Relaxed point defects in GaAl3Te5 (R32)

Each is one defect in a periodic cell, named by the atoms that it adds and removes. Nearby atoms may have rearranged, and its site needn't be the most stable one. Unless it was free, the lattice is the bulk crystal's, which may come from another functional.

Te in place of one Ga atom (Al24Ga7Te41, charge -3), loosely relaxed in r2SCAN+rVV10:
72
Lattice="7.322 -4.2273 11.907 -7.322 -4.2273 11.907 0 -8.4547 -11.907" pbc="T T T"
Al 1.927 -9.945 -7.18
Al -2.264 -9.385 -7.211
Al 0.276 -6.022 -7.156
Te -0.027 -8.451 -6.038
Te 1.799 -10.34 -3.179
Te -2.574 -8.438 -2.996
Te 1.013 -6.113 -2.83
Al 3.266 -11.617 -1.493
Al -4.378 -9.471 -1.446
Al 1.248 -4.03 -1.392
Te -1.03 -12.525 -0.317
Te -0.033 -8.428 0.145
Te 4.187 -7.264 0.118
Te 2.973 -10.952 1.095
Te -3.664 -9.76 1.114
Al 0.322 -10.856 1.208
Te 0.636 -4.61 1.158
Al -2.267 -7.519 1.321
Al 1.891 -6.934 1.285
Te -5.123 -13.461 2.228
Te 6.856 -10.326 2.233
Ga 5.366 -7.449 2.922
Te -0.577 -10.949 3.677
Te 2.247 -7.679 3.786
Te -1.875 -6.879 3.832
Al 1.254 -12.588 4.515
Al 2.846 -5.271 4.611
Al -4.279 -7.506 4.731
Te 3.625 -11.375 4.88
Te -4.421 -10.166 4.969
Te 0.662 -3.798 4.964
Te -2.922 -14.034 5.481
Ga -0.033 -8.495 5.767
Te -3.122 -3.075 5.915
Te 6.157 -8.437 5.999
Te 0.686 -13.123 7.062
Te 3.563 -5.467 7.132
Te -4.399 -6.621 7.153
Al 2.886 -11.64 7.436
Al 1.096 -4.225 7.63
Al -4.115 -10.441 7.656
Te -0.588 -6.279 8.076
Te -1.721 -9.518 8.203
Te 2.189 -9.245 8.164
Te -3.16 -12.531 8.621
Ga -1.201 -3.18 8.729
Ga 5.435 -9.36 8.896
Te -1.597 -15.457 9.679
Te 6.765 -6.556 9.737
Te -4.89 -3.434 9.669
Al 0.297 -6.062 10.512
Al 1.894 -9.917 10.682
Al -2.265 -9.351 10.729
Te 0.694 -12.274 10.848
Te 2.917 -5.829 10.774
Te -3.698 -7.121 10.923
Te -0.005 -8.402 11.844
Te 4.185 -9.624 11.94
Al 3.096 -5.146 13.342
Al 1.288 -12.802 13.404
Al -4.462 -7.425 13.44
Te 5.487 -5.818 14.105
Ga -1.99 -5.593 14.577
Te 1.254 -6.199 14.847
Te -2.644 -8.63 14.869
Te 1.272 -10.745 14.971
Ga 3.657 -8.396 14.962
Te -0.041 -8.483 17.971
Al 0.35 -10.875 19.14
Al -2.253 -7.512 19.069
Al 1.919 -7.038 19.084
Ga 0.133 -8.498 23.368

Te in place of one Ga atom (Al24Ga7Te41, charge -2, atomic moments summing to 0.6 μB), loosely relaxed in r2SCAN+rVV10:
72
Lattice="7.322 -4.2273 11.907 -7.322 -4.2273 11.907 0 -8.4547 -11.907" pbc="T T T"
Al 1.876 -9.947 -7.167
Al -2.249 -9.378 -7.205
Al 0.307 -6.034 -7.165
Te -0.023 -8.448 -6.009
Te 1.385 -10.647 -3.055
Te -2.583 -8.445 -2.993
Te 1.101 -6.068 -2.863
Te -4.949 -11.882 -2.227
Al 3.154 -11.693 -1.477
Al -4.396 -9.465 -1.443
Al 1.267 -3.993 -1.412
Te -1.099 -12.602 -0.118
Te -3.12 -5.391 0.019
Te -0.018 -8.441 0.12
Te 2.955 -10.946 1.09
Te -3.656 -9.759 1.109
Te 0.665 -4.606 1.136
Al 0.308 -10.843 1.246
Al 1.933 -6.929 1.191
Al -2.253 -7.519 1.286
Te 6.85 -10.308 2.233
Te -1.817 -1.586 2.203
Te -5.101 -13.444 2.265
Ga 5.465 -7.466 2.927
Ga -3.634 -4.163 3.023
Te -0.545 -10.893 3.738
Te 2.31 -7.671 3.695
Te -1.852 -6.868 3.794
Al 1.277 -12.576 4.529
Al 2.89 -5.276 4.536
Al -4.25 -7.505 4.71
Te 3.643 -11.368 4.877
Te -4.387 -10.168 4.94
Te 0.664 -3.848 4.894
Te -3.022 -14.023 5.712
Ga 0.017 -8.421 5.671
Te -3.114 -3.075 5.918
Te 6.188 -8.441 5.967
Te 0.689 -13.116 7.067
Te -4.384 -6.635 7.138
Te 3.614 -5.566 7.072
Al 2.888 -11.634 7.433
Al 1.225 -4.346 7.473
Al -4.036 -10.345 7.611
Te -0.528 -6.134 8.142
Te -1.672 -9.439 8.164
Te 2.227 -9.232 8.175
Te -3.342 -12.617 8.515
Ga 5.435 -9.396 8.907
Ga -1.546 -3.266 8.854
Te -1.704 -15.479 9.719
Te 6.762 -6.548 9.715
Al 0.305 -6.041 10.624
Al 1.904 -9.913 10.682
Al -2.245 -9.303 10.668
Te 0.69 -12.264 10.849
Te 2.932 -5.898 10.808
Te -3.685 -7.075 10.913
Te -3.106 -11.485 11.881
Te -0.001 -8.411 11.856
Al 1.3 -12.798 13.399
Al -4.45 -7.395 13.425
Al 3.113 -5.141 13.357
Ga -1.957 -5.385 14.718
Te -2.61 -8.535 14.865
Te 1.27 -6.185 14.862
Te 1.296 -10.734 14.962
Te -0.02 -8.488 17.955
Al 0.369 -10.883 19.129
Al -2.222 -7.601 19.118
Al 1.922 -7.026 19.082
Ga 0.087 -8.514 23.411

Te in place of one Al atom (Al23Ga8Te41, charge +1), relaxed in r2SCAN+rVV10:
72
Lattice="7.322 -4.2273 11.907 -7.322 -4.2273 11.907 0 -8.4547 -11.907" pbc="T T T"
Al 1.946 -9.849 -7.199
Al -2.215 -9.384 -7.215
Al 0.287 -6.019 -7.215
Te 0.003 -8.42 -6.051
Te -2.525 -8.523 -2.996
Te 1.249 -6.23 -3.037
Ga 3.654 -8.413 -2.903
Te 1.195 -10.743 -2.78
Te -5.026 -11.9 -2.195
Al 1.214 -4.167 -1.451
Al 3.181 -11.721 -1.408
Al -4.365 -9.488 -1.446
Te 0.066 -8.154 0
Te 4.2 -7.3 0.018
Te 0.169 -11.23 1.054
Te 3.227 -10.925 1.143
Te -3.571 -9.705 1.084
Te 0.735 -4.531 1.148
Al -2.16 -7.445 1.226
Al 1.939 -6.888 1.312
Te -4.917 -13.356 2.229
Te -1.772 -1.668 2.209
Ga -3.577 -4.247 2.93
Ga 5.495 -7.485 2.985
Te -0.597 -10.898 3.792
Te 2.302 -7.622 3.81
Te -1.799 -6.817 3.756
Al 1.311 -12.549 4.536
Al -4.223 -7.483 4.477
Al 2.946 -5.206 4.521
Te -4.397 -10.127 4.842
Te 3.678 -11.373 4.873
Te 0.74 -3.737 4.881
Te 6.176 -8.429 5.933
Te -3.075 -13.778 5.965
Ga 0.016 -8.493 6.003
Te -3.103 -3.072 5.957
Te -4.392 -6.735 7.032
Te 0.728 -13.085 7.069
Te 3.686 -5.467 7.068
Al 2.966 -11.658 7.428
Al -4.223 -9.381 7.395
Al 1.32 -4.278 7.433
Te -0.458 -6.102 8.008
Te -1.832 -10.119 8.149
Te 2.311 -9.231 8.147
Ga 5.457 -9.465 8.912
Ga -2.002 -3.32 8.892
Te -1.753 -15.29 9.7
Te 6.757 -6.639 9.701
Al 0.231 -6.17 10.549
Al 1.945 -9.941 10.645
Al -2.241 -9.419 10.642
Te -3.724 -7.22 10.742
Te 0.73 -12.283 10.8
Te 2.863 -5.899 10.851
Te 0.002 -8.509 11.788
Te 4.221 -9.554 11.886
Te -1.573 -4.731 11.877
Ga -7.313 -4.255 11.883
Al 1.358 -12.77 13.341
Al -4.371 -7.339 13.33
Al 3.173 -5.117 13.383
Te -0.455 -14.497 14.07
Te -2.542 -8.461 14.828
Te 1.248 -10.681 14.876
Te 1.297 -6.155 14.87
Ga -1.907 -5.435 15
Te 0.01 -8.446 17.937
Al 0.286 -10.85 19.118
Al -2.189 -7.487 19.11
Al 1.925 -6.989 19.109

Te in place of one Al atom (Al23Ga8Te41, charge +3), loosely relaxed in r2SCAN+rVV10:
72
Lattice="7.322 -4.2273 11.907 -7.322 -4.2273 11.907 0 -8.4547 -11.907" pbc="T T T"
Al -2.203 -9.354 -7.258
Al 0.325 -6.053 -7.25
Al 1.915 -9.914 -7.148
Te 0.006 -8.436 -6.037
Ga -1.599 -5.23 -3.257
Te 1.186 -10.88 -3.051
Te 1.295 -6.263 -2.997
Te -2.413 -8.701 -2.898
Ga 3.564 -8.65 -2.849
Te 5.494 -11.11 -2.167
Al 3.056 -11.811 -1.495
Al 1.288 -4.157 -1.466
Al -4.353 -9.574 -1.379
Te -2.983 -5.467 -0.129
Te 4.188 -7.365 0.021
Ga 7.306 -12.65 0.061
Te -0.004 -8.605 0.212
Te 2.919 -10.936 1.041
Te 0.751 -4.689 1.074
Te -3.655 -9.796 1.175
Al -2.201 -7.561 1.269
Al 1.893 -7.078 1.301
Te 0.006 -11.562 1.574
Te -4.999 -13.445 2.236
Te 6.743 -10.266 2.175
Te -1.74 -1.661 2.18
Ga 5.409 -7.411 2.913
Ga -2.192 -13.653 3.197
Te -1.916 -6.524 3.66
Te 2.446 -7.586 3.792
Al 3.065 -5.164 4.438
Al -4.203 -7.461 4.463
Te -0.362 -10.098 4.671
Al 1.261 -12.124 4.811
Te -4.342 -10.13 4.82
Te 0.76 -3.823 4.774
Te 3.79 -11.305 4.944
Te -3.25 -3.068 5.714
Te 6.267 -8.403 5.877
Te -3.096 -13.789 6.003
Ga 0.133 -8.985 7.04
Te -4.343 -6.748 7.041
Te 3.76 -5.551 6.993
Te 0.794 -13.079 7.215
Al 1.357 -4.472 7.265
Al -4.242 -9.385 7.358
Al 3.132 -11.816 7.467
Te -0.422 -6.385 7.843
Te 2.524 -9.318 8.21
Te -1.904 -10.265 8.303
Ga -2.092 -3.247 8.529
Te 6.745 -6.738 9.651
Te -4.99 -3.503 9.683
Al 0.319 -6.248 10.427
Al 1.975 -10.013 10.734
Te 0.747 -12.334 10.826
Al -2.259 -9.416 10.786
Te -3.67 -7.173 10.769
Te 2.924 -5.984 10.844
Te -1.289 -4.345 11.314
Te 0.046 -8.493 11.804
Al -4.393 -7.413 13.315
Al 1.29 -12.81 13.387
Al 3.237 -5.105 13.367
Ga 3.497 -8.582 14.482
Te -2.429 -8.25 14.811
Te 1.218 -10.708 14.901
Te 1.108 -5.627 14.882
Te 0.015 -8.416 17.931
Al 0.336 -10.826 19.089
Al -2.196 -7.528 19.131
Al 1.928 -6.991 19.112

Te in place of one Al atom (Al23Ga8Te41, charge -1), relaxed in r2SCAN+rVV10:
72
Lattice="7.322 -4.2273 11.907 -7.322 -4.2273 11.907 0 -8.4547 -11.907" pbc="T T T"
Al 0.266 -6.023 -7.277
Al 1.69 -10.054 -7.199
Al -2.243 -9.444 -7.105
Te -0.03 -8.372 -6.042
Ga 3.661 -8.601 -3.185
Te 1.28 -6.196 -3.082
Te -2.597 -8.464 -2.999
Te 1.263 -10.687 -2.814
Al -4.406 -9.501 -1.467
Al 1.29 -4.102 -1.542
Al 3.124 -11.756 -1.359
Te -3.049 -5.36 -0.036
Ga 0.012 -0.069 -0.036
Te -1.12 -12.711 0.124
Te -0.002 -8.496 0.102
Te 0.72 -4.658 0.978
Te -3.635 -9.754 1.067
Al 1.961 -6.964 1.07
Te 2.955 -10.95 1.19
Al -2.214 -7.506 1.231
Al 0.312 -10.855 1.347
Te -1.8 -1.631 2.295
Ga -3.54 -4.208 3.035
Te 2.468 -7.343 3.617
Te -1.78 -6.866 3.733
Te -0.419 -10.686 3.85
Te 3.19 -4.626 4.01
Al -4.196 -7.533 4.437
Al 1.241 -12.541 4.557
Te -4.408 -10.18 4.783
Te 3.646 -11.422 4.887
Te 0.258 -3.735 5.125
Te 6.136 -8.396 5.795
Te -3.257 -14.192 5.869
Te -3.241 -3.087 6.068
Ga 0.04 -8.241 6.175
Te -4.423 -6.74 6.972
Te 0.611 -13.082 7.089
Al -4.217 -9.381 7.312
Al 2.873 -11.686 7.404
Te 3.486 -5.683 7.436
Al 4.906 -3.543 7.357
Al 1.28 -4.305 7.464
Te -1.78 -10.007 7.987
Te 2.302 -9.244 8.106
Te -0.598 -5.966 8.28
Ga 5.485 -9.426 8.779
Ga -1.903 -3.223 8.991
Te 6.779 -6.638 9.622
Te -1.818 -15.283 9.74
Te -5.06 -3.463 9.74
Al -2.24 -9.364 10.495
Al 2.022 -9.957 10.597
Te -3.684 -7.166 10.75
Al 0.33 -5.996 10.712
Te 0.718 -12.253 10.787
Te 2.958 -5.918 10.998
Te 0.053 -8.487 11.62
Te -3.118 -11.571 11.659
Al 1.327 -12.783 13.324
Al -4.281 -7.591 13.416
Al 3.109 -5.141 13.516
Te -0.465 -14.53 14.01
Te -5.028 -5.162 14.139
Te -1.895 -8.422 14.269
Ga -1.82 -11.612 14.699
Te 1.318 -10.686 14.84
Ga -1.854 -5.33 14.882
Te 1.278 -6.211 14.991
Te -0.159 -8.46 17.971
Al 0.253 -10.869 19.027
Al 1.759 -7.003 19.146

Te in place of one Al atom (Al23Ga8Te41, charge -3), relaxed in r2SCAN+rVV10:
72
Lattice="7.322 -4.2273 11.907 -7.322 -4.2273 11.907 0 -8.4547 -11.907" pbc="T T T"
Ga 0.001 -8.492 -11.742
Al 0.293 -6.008 -7.26
Al 1.958 -9.941 -7.221
Al -1.981 -9.675 -7.093
Te 0.102 -8.363 -6.052
Te -2.526 -8.47 -2.976
Te 1.228 -6.179 -3.001
Te 1.234 -10.691 -2.868
Ga 3.626 -8.468 -2.927
Te -5.043 -11.874 -2.119
Al 3.16 -11.851 -1.552
Al -4.373 -9.458 -1.455
Al 1.272 -4.113 -1.42
Te -1.088 -12.674 0.025
Te 4.146 -7.305 0.009
Te 0.097 -8.351 0.165
Te 2.989 -11.031 1.037
Te -3.623 -9.689 1.093
Te 0.8 -4.586 1.135
Al 0.36 -10.795 1.217
Al -2.172 -7.476 1.204
Al 2.092 -6.911 1.686
Te -5.062 -13.329 2.196
Te -1.833 -1.707 2.224
Ga -1.869 -13.529 2.908
Ga 5.392 -7.534 2.942
Ga -3.648 -4.238 2.99
Te -0.457 -10.897 3.739
Te -1.819 -6.802 3.722
Te 3.326 -5.889 3.813
Te 1.989 -8.489 3.856
Al 1.363 -12.609 4.524
Al -4.232 -7.462 4.465
Te -4.376 -10.099 4.85
Te 3.818 -11.638 4.862
Te 0.44 -3.578 4.92
Ga -0.108 -8.423 5.858
Te 6.142 -8.42 5.862
Te -3.104 -13.798 5.984
Te -3.18 -3.215 6.049
Te -4.432 -6.742 7.023
Te 0.737 -13.085 7.071
Al 1.286 -4.217 7.31
Al 2.99 -11.667 7.378
Al -4.231 -9.38 7.42
Te 3.582 -5.409 7.356
Te 2.272 -9.242 8.039
Te -0.488 -5.998 8.132
Te -1.871 -10.097 8.225
Ga 5.471 -9.397 8.823
Ga -1.827 -3.276 8.97
Te 6.782 -6.636 9.685
Te -1.774 -15.217 9.753
Al 1.953 -9.871 10.561
Al 0.316 -6.017 10.616
Al -2.302 -9.379 10.722
Te -3.694 -7.113 10.73
Te 0.736 -12.222 10.786
Te 2.947 -5.988 10.915
Te 0.022 -8.442 11.726
Te 4.229 -9.57 11.872
Al 1.301 -12.76 13.33
Al -4.347 -7.266 13.341
Al 3.077 -5.186 13.434
Te -0.404 -14.593 14.013
Te -2.313 -7.914 14.708
Te 1.205 -10.689 14.895
Te 1.231 -6.241 14.921
Te -0.086 -8.434 18.011
Al 0.234 -10.863 19.088
Al -2.33 -7.505 19.189
Al 1.861 -7.023 19.168

Te in place of one Al atom (Al23Ga8Te41, charge -5), loosely relaxed in r2SCAN+rVV10:
72
Lattice="7.322 -4.2273 11.907 -7.322 -4.2273 11.907 0 -8.4547 -11.907" pbc="T T T"
Ga -0.097 -8.301 -11.428
Al 1.945 -10.002 -7.202
Al -2.128 -9.527 -7.15
Al 0.307 -6.001 -7.098
Te 0.055 -8.441 -6.027
Ga 3.541 -8.488 -3.232
Te 1.303 -10.748 -2.894
Te -2.559 -8.471 -2.909
Te 1.202 -6.172 -2.943
Te -4.972 -11.863 -2.15
Te -0.447 -2.379 -2.098
Al 3.238 -11.684 -1.415
Al -4.334 -9.491 -1.258
Al 1.336 -4.14 -1.33
Te 3.503 -8.129 -0.296
Te -3.033 -5.469 0.019
Te -0.106 -8.368 0.179
Te 2.941 -11.151 1.17
Al 0.305 -10.782 1.166
Te -3.693 -9.871 1.215
Te 0.882 -4.702 1.206
Al -2.356 -7.675 1.32
Al 1.992 -7.164 1.6
Te -5.118 -13.334 2.234
Te -1.827 -1.687 2.222
Te 6.731 -10.282 2.366
Ga -1.773 -13.455 2.815
Ga -3.667 -4.456 2.867
Te 3.913 -6.307 3.357
Te -0.447 -10.876 3.711
Te 1.88 -8.516 3.848
Te -1.854 -6.882 3.792
Al 1.351 -12.613 4.516
Al -4.243 -7.558 4.531
Te 3.761 -11.524 4.898
Te 0.655 -3.762 4.865
Te -4.362 -10.173 4.999
Te -3.048 -13.881 5.871
Te 6.22 -8.353 5.961
Te -3.141 -3.155 5.991
Ga -0.134 -8.433 6.201
Te 0.724 -13.07 7.072
Te -4.344 -6.777 7.097
Te 3.709 -5.49 7.145
Al 1.417 -4.293 7.285
Al 2.966 -11.672 7.441
Al -4.163 -9.409 7.57
Te 2.32 -9.229 8.087
Te -0.428 -5.994 8.105
Te -1.83 -10.089 8.497
Ga 5.623 -9.293 8.804
Ga -1.902 -3.17 8.877
Te -1.775 -15.034 9.663
Al 2.017 -9.871 10.616
Al 0.505 -5.938 10.553
Te 0.809 -12.212 10.813
Te -3.668 -7.076 10.799
Te 3.12 -5.896 10.794
Al -2.118 -9.268 11.047
Te 0.292 -8.247 11.78
Te -1.029 -4.247 11.848
Ga -2.051 -10.871 12.957
Al 0.017 -12.12 13.389
Al -4.355 -7.273 13.388
Al 3.023 -5.313 13.393
Te -2.258 -7.802 14.701
Te 1.218 -6.298 14.984
Te 1.267 -10.578 15.091
Te 0.006 -8.446 18.094
Al 0.336 -10.852 19.217
Al -2.284 -7.53 19.174
Al 1.936 -6.965 19.181

Te in place of one Al atom (Al23Ga8Te41, charge +2, atomic moments summing to 0.6 μB), relaxed in r2SCAN+rVV10:
72
Lattice="7.322 -4.2273 11.907 -7.322 -4.2273 11.907 0 -8.4547 -11.907" pbc="T T T"
Ga -0.067 -8.454 -11.666
Al -2.211 -9.373 -7.238
Al 0.361 -6.048 -7.209
Al 1.905 -9.917 -7.143
Te 0 -8.438 -6.022
Ga -1.602 -5.229 -3.279
Te 1.295 -6.272 -3.022
Te 1.147 -10.946 -2.88
Ga 3.511 -8.782 -2.934
Te -2.449 -8.685 -2.924
Al 1.243 -4.186 -1.471
Al 3.16 -11.766 -1.418
Al -4.363 -9.596 -1.412
Te -2.989 -5.462 -0.145
Te 4.215 -7.367 -0.012
Te 0.044 -8.544 0.116
Te 3.274 -10.843 1.071
Te -3.619 -9.796 1.141
Te 0.727 -4.705 1.083
Al -2.171 -7.56 1.231
Te 0.138 -11.424 1.274
Al 1.934 -7.069 1.278
Te -5.091 -13.471 2.23
Te 6.836 -10.28 2.203
Te -1.762 -1.71 2.203
Ga 5.409 -7.4 2.853
Ga -2.145 -13.629 3.075
Te -1.905 -6.554 3.64
Te 2.463 -7.602 3.767
Al -4.188 -7.479 4.465
Al 3.031 -5.179 4.46
Te -0.364 -10.026 4.654
Al 1.248 -12.062 4.767
Te -4.309 -10.152 4.825
Te 0.747 -3.825 4.838
Te 3.805 -11.303 4.942
Te -3.243 -3.089 5.719
Te 6.27 -8.39 5.86
Te -3.126 -13.821 6.02
Ga 0.082 -8.974 7.032
Te -4.337 -6.746 7.041
Te 3.745 -5.55 7.011
Te 0.78 -13.067 7.165
Al 1.355 -4.461 7.34
Al -4.231 -9.386 7.359
Al 3.106 -11.8 7.454
Te -0.435 -6.373 7.887
Te 2.469 -9.309 8.191
Te -1.894 -10.251 8.314
Ga -2.138 -3.319 8.598
Te 6.743 -6.726 9.647
Te -5.038 -3.512 9.648
Te -1.764 -15.346 9.671
Al 0.248 -6.194 10.505
Al 1.973 -10.009 10.719
Te 0.755 -12.337 10.82
Al -2.241 -9.409 10.798
Te -3.707 -7.204 10.765
Te 2.869 -5.938 10.895
Te -1.54 -4.589 11.637
Te 0.055 -8.5 11.815
Al -4.429 -7.419 13.322
Al 1.345 -12.806 13.369
Al 3.249 -5.001 13.388
Ga 3.497 -8.57 14.493
Te -2.482 -8.275 14.825
Te 1.099 -5.507 14.839
Te 1.244 -10.72 14.895
Te 0.025 -8.436 17.888
Al 0.339 -10.826 19.086
Al -2.184 -7.541 19.095
Al 1.923 -6.978 19.069

Te in place of one Al atom (Al23Ga8Te41, charge -2, atomic moments summing to 0.6 μB), relaxed in r2SCAN+rVV10:
72
Lattice="7.322 -4.2273 11.907 -7.322 -4.2273 11.907 0 -8.4547 -11.907" pbc="T T T"
Al 1.986 -10.022 -7.241
Al -2.16 -9.502 -7.171
Al 0.296 -6.098 -7.196
Te 0.052 -8.488 -6.074
Te -2.546 -8.443 -3.019
Te 1.228 -6.211 -2.995
Te 1.264 -10.734 -2.935
Ga 3.638 -8.485 -2.857
Te -5.015 -11.874 -2.179
Te -0.516 -2.427 -2.152
Al 3.169 -11.855 -1.563
Al -4.378 -9.456 -1.486
Al 1.297 -4.157 -1.397
Te -1.109 -12.679 0.002
Ga 7.291 -12.68 0.041
Te 0.079 -8.353 0.127
Te 4.24 -7.333 0.104
Te 2.967 -11.022 1.014
Te -3.65 -9.701 1.072
Al 0.336 -10.793 1.169
Al -2.182 -7.49 1.205
Te 0.836 -4.625 1.165
Al 2.101 -6.952 1.677
Te -5.101 -13.312 2.2
Te -1.837 -1.685 2.208
Ga -1.885 -13.458 2.913
Ga -3.637 -4.174 2.993
Te -0.492 -10.82 3.691
Te -1.907 -6.798 3.726
Te 3.518 -5.999 3.784
Te 1.83 -8.411 3.881
Al 1.303 -12.551 4.482
Al -4.311 -7.478 4.477
Te 3.734 -11.49 4.829
Te -4.389 -10.123 4.847
Te 0.679 -3.791 4.839
Te 6.179 -8.458 5.896
Te -3.125 -13.771 6.031
Te -3.109 -3.156 5.986
Ga -0.207 -8.37 6.058
Te 0.728 -13.09 7.028
Te -4.436 -6.752 7.034
Al 1.386 -4.299 7.284
Al 2.946 -11.636 7.365
Al -4.24 -9.397 7.424
Te 3.689 -5.468 7.387
Te 2.243 -9.216 8.061
Te -0.483 -5.983 8.119
Te -1.886 -10.135 8.245
Ga 5.413 -9.425 8.906
Ga -1.787 -3.244 8.951
Te -1.755 -15.231 9.745
Al 1.924 -9.875 10.577
Al 0.313 -6.022 10.612
Al -2.29 -9.404 10.749
Te 0.718 -12.238 10.763
Te -3.683 -7.142 10.751
Te 2.94 -5.992 10.903
Te 0.012 -8.435 11.748
Te 4.212 -9.585 11.869
Al 1.299 -12.751 13.303
Al -4.342 -7.245 13.364
Al 3.067 -5.177 13.411
Te -0.493 -14.486 14.085
Te -2.305 -7.83 14.766
Te 1.153 -10.655 14.854
Te 1.216 -6.201 14.91
Ga -1.675 -11.768 14.975
Te -0.054 -8.453 18.003
Al 0.235 -10.851 19.147
Al 1.911 -7.01 19.107
Al -2.306 -7.505 19.17

Te in place of one Al atom (Al23Ga8Te41, charge -4, atomic moments summing to 0.4 μB), loosely relaxed in r2SCAN+rVV10:
72
Lattice="7.322 -4.2273 11.907 -7.322 -4.2273 11.907 0 -8.4547 -11.907" pbc="T T T"
Ga -0.038 -8.297 -11.502
Al 1.945 -9.985 -7.24
Al -2.104 -9.531 -7.159
Al 0.281 -5.968 -7.125
Te 0.067 -8.42 -6.06
Ga 3.582 -8.556 -3.26
Te 1.171 -6.193 -2.957
Te 1.273 -10.7 -2.928
Te -2.59 -8.43 -2.931
Te -4.989 -11.838 -2.105
Te -0.436 -2.371 -2.047
Al 3.196 -11.726 -1.508
Al -4.45 -9.401 -1.37
Al 1.301 -4.192 -1.302
Te 3.673 -7.742 -0.295
Te -3.081 -5.369 0.028
Te -0.138 -8.417 0.158
Te 2.937 -11.068 1.069
Al 0.3 -10.826 1.169
Te -4.01 -9.549 1.214
Al -2.341 -7.547 1.319
Te 0.821 -4.714 1.252
Al 1.969 -7.134 1.641
Te -5.034 -13.37 2.19
Te -1.795 -1.644 2.196
Te 6.708 -10.214 2.324
Ga -1.716 -13.629 2.796
Ga -3.568 -4.344 2.975
Te 3.838 -6.419 3.473
Te -0.52 -10.959 3.679
Te 1.806 -8.569 3.839
Te -1.809 -6.878 3.813
Al 1.349 -12.626 4.47
Al -4.206 -7.452 4.617
Te 0.627 -3.732 4.844
Te 3.754 -11.535 4.859
Te -4.39 -10.096 4.973
Te -3.041 -13.875 5.831
Te 6.206 -8.352 5.992
Te -3.128 -3.144 6.018
Ga -0.166 -8.433 6.241
Te 0.728 -13.083 7.024
Te -4.356 -6.757 7.185
Te 3.665 -5.476 7.17
Al 1.388 -4.257 7.265
Al 2.95 -11.645 7.389
Al -4.196 -9.407 7.564
Te 2.316 -9.202 8.054
Te -0.459 -5.961 8.091
Te -1.839 -10.105 8.406
Ga 5.563 -9.303 8.853
Ga -1.881 -3.167 8.923
Te -1.791 -15.088 9.648
Al 1.986 -9.825 10.586
Al 0.415 -5.982 10.553
Te 0.677 -12.137 10.717
Te 3.043 -5.903 10.784
Te -3.635 -7.298 10.861
Al -2.224 -9.614 11.047
Te 0.173 -8.316 11.726
Te -1.082 -4.253 11.861
Al 3.088 -5.234 13.348
Al 0.714 -12.334 13.403
Ga -1.657 -11.046 13.417
Al -4.338 -7.362 13.434
Te -2.224 -7.986 14.714
Te 1.296 -6.294 14.905
Te 1.302 -10.485 15.145
Te 0.002 -8.451 18.102
Al -2.302 -7.538 19.135
Al 1.93 -6.98 19.196
Al 0.315 -10.854 19.255
